Relaxed structures from a DFT study of Ga on As's site at the Ga core of the 30° Shockley partial in GaAs (F-43m)

They can include metastable forms and reference structures, such as a clean host or a free molecule. Learned potentials proposed many of the starting structures, and made any amorphous part.

The defect in the dipole's cell (As287Ga289, charge +2), relaxed in r2SCAN:
576
Lattice="21.4436 -19.6645 0.9696 20.3312 19.6645 -0.8532 0 0 16.0337" pbc="T T T"
As 12.493 9.396 -0.365
Ga 14.819 10.225 -0.257
Ga 28.719 10.225 -0.28
As 14.833 12.699 -0.253
As 17.197 6.129 -0.188
Ga 19.515 6.941 -0.153
Ga 26.449 6.944 -0.19
As 19.485 9.396 -0.173
As 26.423 9.391 -0.204
Ga 21.801 10.207 -0.161
Ga 17.17 13.493 -0.159
Ga 24.11 13.476 -0.154
As 21.912 2.851 -0.066
Ga 17.263 3.678 -0.117
Ga 24.211 3.673 -0.083
As 24.149 6.123 -0.146
As 21.8 12.662 -0.133
As 24.133 15.929 -0.083
As 17.22 15.957 -0.089
Ga 19.563 16.778 -0.047
As 12.972 -0.458 0.142
Ga 15.218 0.411 0.055
Ga 22.027 0.4 0.054
Ga 12.987 -2.917 0.288
Ga 26.848 -2.872 0.252
As 29.287 -6.951 0.403
As 31.63 -3.607 0.405
Ga 10.727 -6.303 0.472
Ga 31.614 -6.098 0.492
As 10.756 -3.896 0.476
As 8.39 -7.008 0.597
Ga 6.098 -2.904 0.717
Ga 33.994 -2.838 0.791
As 6.141 -0.431 0.857
Ga 3.906 0.442 0.961
As 41.198 -0.419 1.074
Ga 38.914 0.435 1.139
As 4.227 2.883 1.202
As 34.118 -0.376 1.27
Ga 6.589 3.683 1.266
As 6.641 6.139 1.369
Ga 34.466 3.823 1.57
As 34.525 6.244 1.563
Ga 8.986 6.92 1.556
Ga 11.327 10.239 1.613
As 11.431 2.804 1.681
As 32.186 3.019 1.713
As 13.692 6.124 1.718
Ga 29.896 7.013 1.7
As 29.888 9.446 1.706
As 9.584 -0.624 1.762
Ga 13.747 3.668 1.796
As 27.617 6.141 1.807
Ga 16.016 6.946 1.794
As 15.995 9.407 1.761
As 22.959 9.389 1.84
Ga 18.32 10.215 1.824
Ga 25.266 10.203 1.809
As 18.329 12.676 1.848
As 25.259 12.652 1.832
As 18.437 2.853 1.91
As 25.377 2.855 1.927
Ga 20.746 3.671 1.926
Ga 27.664 3.689 1.882
As 20.68 6.123 1.861
Ga 22.989 6.937 1.859
Ga 20.651 13.488 1.878
Ga 23.017 16.774 1.944
As 30.043 -0.409 2.002
Ga 25.503 0.404 2.039
As 20.695 15.946 1.952
As 16.283 -0.416 2.115
As 23.212 -0.422 2.063
Ga 11.768 0.392 2.076
Ga 18.582 0.407 2.074
As 18.738 -16.772 2.21
Ga 21.06 -15.946 2.173
As 21.04 -3.683 2.194
Ga 16.41 -2.866 2.218
Ga 23.35 -2.872 2.2
As 21.113 -13.493 2.251
Ga 23.437 -12.68 2.261
Ga 16.508 -12.64 2.324
As 16.505 -10.198 2.34
As 23.452 -10.225 2.29
Ga 18.816 -9.391 2.294
Ga 25.777 -9.418 2.333
As 25.765 -6.961 2.308
As 18.789 -6.943 2.276
Ga 21.101 -6.134 2.26
As 14.116 -3.7 2.308
As 28.047 -3.687 2.293
Ga 30.363 -2.833 2.333
Ga 14.154 -6.15 2.355
Ga 28.089 -6.146 2.38
Ga 9.554 -3.01 2.407
Ga 32.152 0.687 2.421
As 30.449 -10.268 2.483
Ga 11.871 -9.428 2.478
As 11.859 -6.99 2.5
As 32.788 -6.946 2.53
Ga 7.231 -6.204 2.616
Ga 35.126 -6.154 2.726
As 7.248 -3.76 2.667
Ga 7.497 0.41 2.743
As 35.178 -3.685 2.797
Ga 37.535 -2.892 2.908
As 2.821 -0.425 2.961
Ga 0.539 0.427 3.018
As 37.777 -0.432 3.127
Ga 35.509 0.396 3.274
As 7.801 2.822 3.257
As 35.619 2.877 3.478
Ga 10.175 3.578 3.607
As 10.166 6.063 3.592
Ga 33.371 7.02 3.59
As 12.494 9.394 3.641
Ga 31.068 3.865 3.729
As 31.048 6.274 3.703
Ga 12.495 6.919 3.695
Ga 28.731 10.227 3.732
As 14.931 2.849 3.843
As 17.192 6.12 3.813
Ga 26.458 6.953 3.816
As 19.486 9.396 3.831
As 26.428 9.401 3.805
Ga 14.825 10.208 3.756
Ga 21.802 10.211 3.845
As 14.844 12.675 3.77
As 21.919 2.854 3.943
As 28.838 2.863 3.868
Ga 17.255 3.667 3.891
Ga 24.217 3.674 3.925
As 24.157 6.126 3.863
Ga 19.51 6.939 3.854
As 21.81 12.668 3.871
Ga 17.175 13.482 3.86
Ga 24.124 13.486 3.851
As 17.229 15.943 3.943
As 24.173 15.945 3.918
Ga 28.905 0.385 4.023
Ga 19.56 16.773 3.975
As 19.771 -0.416 4.072
As 26.628 -0.427 4.079
Ga 15.061 0.407 4.088
Ga 22.064 0.405 4.06
As 22.189 -16.78 4.169
Ga 24.522 -15.951 4.18
Ga 17.586 -15.94 4.233
As 17.577 -3.685 4.219
As 24.527 -3.695 4.225
Ga 19.878 -2.866 4.189
As 12.735 -0.437 4.198
As 17.645 -13.488 4.303
As 24.588 -13.498 4.267
Ga 19.96 -12.671 4.264
Ga 26.922 -12.69 4.331
As 19.968 -10.218 4.293
Ga 22.286 -9.407 4.29
As 15.326 -6.953 4.343
As 22.265 -6.954 4.272
Ga 17.631 -6.134 4.282
Ga 24.584 -6.148 4.297
Ga 12.939 -2.883 4.3
Ga 26.841 -2.873 4.261
As 26.951 -10.229 4.351
Ga 15.349 -9.396 4.357
As 29.295 -6.944 4.408
As 31.65 -3.596 4.401
As 13.047 -10.218 4.452
Ga 29.285 -9.42 4.459
Ga 10.665 -6.135 4.49
Ga 31.623 -6.087 4.497
As 10.634 -3.658 4.5
As 8.38 -6.992 4.609
Ga 6.164 -2.906 4.716
Ga 34.027 -2.861 4.819
As 6.413 -0.443 4.81
Ga 4.09 0.415 4.925
Ga 32.246 0.656 4.912
As 41.156 -0.425 5.114
Ga 38.88 0.431 5.176
As 4.254 2.87 5.196
As 34.362 -0.44 5.3
Ga 6.603 3.671 5.257
As 6.65 6.131 5.363
Ga 34.508 3.767 5.503
As 34.54 6.204 5.559
Ga 8.99 6.917 5.556
Ga 11.327 10.234 5.618
As 11.387 2.778 5.712
As 32.23 2.98 5.669
As 13.679 6.101 5.728
Ga 29.898 7.008 5.734
As 29.888 9.443 5.728
Ga 13.725 3.64 5.812
As 27.616 6.141 5.817
Ga 16.012 6.919 5.801
As 16.002 9.374 5.763
As 22.955 9.389 5.848
Ga 18.322 10.202 5.833
Ga 25.262 10.2 5.817
As 25.25 12.648 5.847
As 18.439 2.857 5.916
As 25.38 2.854 5.938
Ga 20.747 3.673 5.932
Ga 27.669 3.688 5.852
As 20.679 6.125 5.868
Ga 22.989 6.938 5.863
As 18.339 12.662 5.858
Ga 20.659 13.483 5.883
Ga 23.031 16.778 5.941
As 30.245 -0.36 5.988
Ga 18.596 0.409 6.047
As 20.712 15.941 5.957
As 16.305 -0.42 6.063
As 23.207 -0.422 6.092
Ga 25.498 0.403 6.074
As 18.723 -16.776 6.216
Ga 21.044 -15.945 6.182
As 21.039 -3.685 6.207
Ga 16.41 -2.87 6.211
Ga 23.348 -2.873 6.208
As 21.107 -13.493 6.26
Ga 23.43 -12.674 6.27
Ga 16.509 -12.649 6.322
As 23.451 -10.22 6.297
Ga 18.815 -9.395 6.303
Ga 25.779 -9.412 6.342
As 25.772 -6.953 6.315
As 18.787 -6.946 6.288
Ga 14.158 -6.153 6.348
Ga 21.099 -6.136 6.27
As 14.118 -3.704 6.285
As 28.069 -3.671 6.292
Ga 30.389 -2.803 6.32
Ga 11.627 0.38 6.271
As 16.505 -10.205 6.351
As 11.86 -6.99 6.441
Ga 28.1 -6.136 6.383
As 30.45 -10.272 6.487
Ga 11.868 -9.425 6.45
As 32.787 -6.951 6.537
Ga 7.222 -6.213 6.636
Ga 9.519 -3.009 6.625
Ga 35.13 -6.179 6.744
As 7.219 -3.775 6.713
As 35.185 -3.713 6.824
Ga 37.535 -2.893 6.934
As 2.88 -0.421 6.902
Ga 7.348 0.429 6.942
Ga 0.601 0.427 6.971
As 37.751 -0.428 7.188
As 9.515 -0.617 7.253
Ga 35.489 0.453 7.328
As 7.759 2.845 7.284
As 35.616 2.905 7.49
Ga 10.15 3.592 7.628
As 10.155 6.068 7.602
Ga 33.371 7.022 7.57
As 12.493 9.382 7.645
Ga 31.087 3.73 7.704
As 31.079 6.18 7.703
Ga 12.489 6.912 7.702
Ga 28.717 10.225 7.741
As 17.195 6.129 7.828
Ga 26.449 6.943 7.823
As 19.484 9.394 7.845
As 26.421 9.391 7.813
Ga 14.834 10.171 7.755
As 14.865 12.623 7.759
As 14.95 2.848 7.851
As 28.822 2.883 7.871
Ga 17.261 3.679 7.899
Ga 24.213 3.674 7.93
As 24.148 6.124 7.872
Ga 19.512 6.941 7.863
Ga 21.799 10.207 7.856
As 21.799 12.662 7.885
Ga 17.183 13.472 7.865
Ga 24.109 13.477 7.863
As 24.131 15.931 7.934
Ga 29.021 0.443 7.963
As 21.913 2.852 7.952
As 17.248 15.937 7.951
Ga 19.584 16.773 7.981
As 19.73 -0.414 8.087
As 26.725 -0.418 8.067
Ga 15.215 0.411 8.071
Ga 22.031 0.401 8.073
As 22.204 -16.78 8.162
Ga 24.534 -15.954 8.175
Ga 17.601 -15.94 8.247
As 17.562 -3.68 8.229
As 24.536 -3.688 8.228
Ga 19.866 -2.863 8.197
As 12.969 -0.458 8.159
As 17.646 -13.488 8.31
As 24.593 -13.501 8.264
Ga 19.962 -12.67 8.274
Ga 26.927 -12.704 8.331
As 19.971 -10.218 8.3
Ga 22.289 -9.405 8.298
As 22.27 -6.952 8.279
Ga 17.62 -6.131 8.29
Ga 24.589 -6.144 8.301
Ga 12.985 -2.917 8.305
Ga 26.853 -2.872 8.255
As 26.949 -10.241 8.355
Ga 15.338 -9.395 8.36
As 29.284 -6.959 8.414
As 15.312 -6.948 8.352
As 31.619 -3.624 8.405
As 13.027 -10.201 8.451
Ga 29.281 -9.434 8.465
Ga 10.724 -6.3 8.491
Ga 31.612 -6.114 8.506
As 10.754 -3.894 8.495
As 8.388 -7.007 8.617
Ga 6.096 -2.903 8.734
Ga 33.984 -2.926 8.826
As 6.139 -0.431 8.873
Ga 3.904 0.441 8.976
As 41.262 -0.428 9.097
Ga 38.999 0.435 9.143
As 4.223 2.881 9.215
Ga 6.585 3.677 9.28
As 34.251 -0.484 9.357
As 6.635 6.131 9.383
Ga 34.517 3.8 9.503
As 34.533 6.228 9.554
Ga 8.981 6.907 9.571
Ga 11.321 10.212 9.622
As 11.428 2.803 9.698
As 32.232 2.997 9.744
As 13.689 6.121 9.734
Ga 29.905 6.999 9.705
As 29.891 9.436 9.722
As 9.581 -0.623 9.779
Ga 13.744 3.667 9.813
As 27.62 6.142 9.821
Ga 16.017 6.936 9.818
As 15.997 9.392 9.79
Ga 18.32 10.207 9.846
Ga 25.264 10.204 9.824
As 25.258 12.654 9.85
As 18.434 2.856 9.928
As 25.38 2.855 9.941
Ga 20.743 3.673 9.941
Ga 27.664 3.692 9.878
As 20.677 6.124 9.878
Ga 22.986 6.939 9.874
As 22.956 9.39 9.858
As 18.334 12.666 9.876
Ga 20.654 13.484 9.9
Ga 25.527 0.405 10.046
As 20.704 15.942 9.981
Ga 23.024 16.773 9.968
As 16.28 -0.415 10.131
As 23.229 -0.419 10.078
As 30.085 -0.44 10.063
Ga 11.766 0.392 10.092
Ga 18.577 0.409 10.089
Ga 32.243 0.603 10.09
As 18.759 -16.768 10.218
Ga 21.072 -15.942 10.183
As 21.045 -3.681 10.209
Ga 16.409 -2.866 10.234
Ga 23.356 -2.87 10.213
As 21.119 -13.489 10.265
Ga 23.44 -12.68 10.274
Ga 16.514 -12.641 10.324
As 23.451 -10.225 10.305
Ga 18.818 -9.39 10.306
Ga 25.775 -9.423 10.347
As 25.758 -6.965 10.321
As 18.791 -6.942 10.29
Ga 21.104 -6.132 10.274
As 14.115 -3.701 10.324
As 28.035 -3.698 10.299
As 16.506 -10.199 10.351
Ga 14.154 -6.151 10.369
Ga 28.082 -6.162 10.39
Ga 9.552 -3.009 10.425
Ga 30.364 -2.901 10.356
As 30.441 -10.285 10.497
Ga 11.873 -9.432 10.49
As 11.859 -6.993 10.516
As 32.78 -6.983 10.541
Ga 7.229 -6.201 10.633
Ga 35.142 -6.255 10.718
As 7.247 -3.758 10.685
As 35.191 -3.822 10.777
Ga 7.493 0.411 10.761
Ga 37.512 -2.914 10.923
As 2.839 -0.427 10.989
Ga 0.562 0.425 11.045
As 37.861 -0.441 11.117
As 7.798 2.821 11.274
Ga 35.75 0.633 11.375
As 35.708 3.039 11.468
Ga 10.173 3.577 11.625
As 10.164 6.06 11.61
Ga 33.385 7.005 11.589
Ga 31.055 3.847 11.732
As 31.06 6.259 11.713
Ga 12.493 6.915 11.713
As 12.49 9.389 11.66
Ga 28.731 10.227 11.742
As 17.189 6.122 11.84
Ga 26.455 6.954 11.828
As 26.428 9.402 11.819
Ga 14.822 10.2 11.786
As 14.839 12.664 11.8
As 14.929 2.85 11.861
As 28.822 2.878 11.885
Ga 17.253 3.668 11.912
Ga 24.213 3.675 11.936
As 24.155 6.127 11.877
Ga 19.508 6.937 11.874
As 19.485 9.393 11.854
Ga 21.802 10.209 11.865
As 21.811 12.666 11.893
Ga 17.168 13.481 11.877
Ga 24.125 13.486 11.871
As 24.177 15.944 11.941
Ga 28.91 0.414 12.048
As 21.916 2.854 11.956
As 17.22 15.948 11.96
Ga 19.556 16.773 11.995
As 19.77 -0.417 12.084
As 26.643 -0.43 12.097
Ga 15.058 0.408 12.105
Ga 22.062 0.405 12.068
As 22.193 -16.78 12.185
Ga 24.523 -15.956 12.198
Ga 17.68 -15.857 12.242
As 17.578 -3.686 12.235
As 24.532 -3.689 12.241
Ga 19.879 -2.867 12.204
As 12.734 -0.437 12.215
As 24.583 -13.505 12.284
As 17.679 -13.427 12.316
Ga 26.914 -12.706 12.348
Ga 19.992 -12.637 12.28
As 19.981 -10.193 12.309
Ga 22.298 -9.393 12.306
As 22.27 -6.943 12.288
Ga 17.632 -6.135 12.296
Ga 24.59 -6.143 12.313
Ga 12.939 -2.884 12.316
Ga 26.85 -2.882 12.278
Ga 33.959 -0.61 12.254
As 26.932 -10.251 12.367
Ga 15.351 -9.398 12.369
As 15.327 -6.955 12.358
As 29.247 -7.001 12.423
As 31.556 -3.744 12.409
As 13.05 -10.23 12.462
Ga 29.261 -9.461 12.475
Ga 31.569 -6.194 12.512
Ga 10.667 -6.137 12.506
As 10.634 -3.66 12.516
As 8.381 -6.992 12.622
Ga 33.885 -2.968 12.663
Ga 6.167 -2.904 12.737
As 6.417 -0.442 12.833
Ga 4.094 0.415 12.952
As 41.167 -0.424 13.142
Ga 32.075 0.726 13.085
Ga 38.907 0.458 13.175
As 4.254 2.87 13.217
Ga 6.603 3.67 13.277
As 6.648 6.129 13.382
Ga 34.531 3.794 13.498
As 34.541 6.225 13.584
Ga 8.989 6.914 13.575
Ga 11.326 10.23 13.64
As 11.388 2.78 13.73
As 32.224 3.033 13.714
As 13.678 6.105 13.749
Ga 29.895 7.011 13.742
As 29.889 9.444 13.736
Ga 13.726 3.643 13.832
As 27.612 6.148 13.83
Ga 16.008 6.928 13.828
As 15.995 9.388 13.798
Ga 25.264 10.199 13.834
As 18.44 2.855 13.934
As 25.368 2.855 13.95
Ga 20.748 3.672 13.949
Ga 27.649 3.7 13.879
As 20.68 6.123 13.885
Ga 22.989 6.936 13.88
As 22.956 9.387 13.865
Ga 18.32 10.206 13.852
As 25.253 12.647 13.864
As 18.334 12.667 13.877
Ga 20.656 13.483 13.902
As 20.709 15.942 13.975
Ga 23.029 16.779 13.96
As 16.305 -0.421 14.078
As 23.196 -0.423 14.099
As 30.17 -0.404 14.062
Ga 18.596 0.408 14.061
Ga 25.482 0.405 14.084
As 18.741 -16.751 14.237
Ga 21.065 -15.936 14.203
As 21.04 -3.683 14.224
Ga 16.411 -2.871 14.227
Ga 23.35 -2.873 14.226
As 21.116 -13.483 14.278
Ga 23.437 -12.671 14.289
Ga 16.519 -12.634 14.34
As 23.452 -10.217 14.316
Ga 18.82 -9.388 14.321
As 25.765 -6.957 14.335
As 18.788 -6.941 14.306
Ga 21.101 -6.134 14.288
As 14.118 -3.706 14.302
As 28.055 -3.683 14.319
Ga 30.39 -2.871 14.349
Ga 11.629 0.381 14.289
As 16.506 -10.193 14.368
Ga 25.778 -9.416 14.362
Ga 14.159 -6.155 14.364
Ga 28.092 -6.15 14.405
As 30.447 -10.276 14.506
Ga 11.873 -9.433 14.463
As 11.862 -6.996 14.455
As 32.774 -6.959 14.556
Ga 9.521 -3.009 14.642
Ga 7.224 -6.214 14.652
Ga 35.1 -6.121 14.738
As 7.223 -3.775 14.73
As 35.103 -3.63 14.763
Ga 37.469 -2.897 14.922
As 2.872 -0.419 14.928
Ga 0.591 0.431 15.003
Ga 7.352 0.431 14.963
As 37.669 -0.413 15.137
As 9.518 -0.617 15.271
As 7.762 2.848 15.304
As 35.626 3.046 15.551
Ga 10.153 3.596 15.648
As 10.157 6.074 15.622
Ga 33.366 7.024 15.606
Ga 35.58 0.658 15.692
As 31.064 6.208 15.719
Ga 12.491 6.922 15.723
Ga 31.047 3.77 15.761
As 14.952 2.848 15.868
As 28.797 2.889 15.885
Ga 28.948 0.448 16.017
As 19.728 -0.416 16.101
As 26.673 -0.421 16.081
As 22.205 -16.777 16.188
Ga 24.537 -15.952 16.198
As 17.561 -3.68 16.246
Ga 19.866 -2.865 16.214
Ga 17.638 -15.889 16.268
As 17.659 -13.45 16.333
As 24.594 -13.499 16.286
Ga 19.976 -12.653 16.293
As 19.976 -10.205 16.32
Ga 22.293 -9.399 16.318
As 22.27 -6.948 16.299
Ga 17.62 -6.131 16.308
Ga 24.589 -6.143 16.323
As 24.533 -3.689 16.25
Ga 26.929 -12.701 16.351
As 26.951 -10.237 16.375
Ga 15.338 -9.394 16.383
As 15.311 -6.947 16.371
As 13.026 -10.199 16.472
Ga 29.284 -9.428 16.483
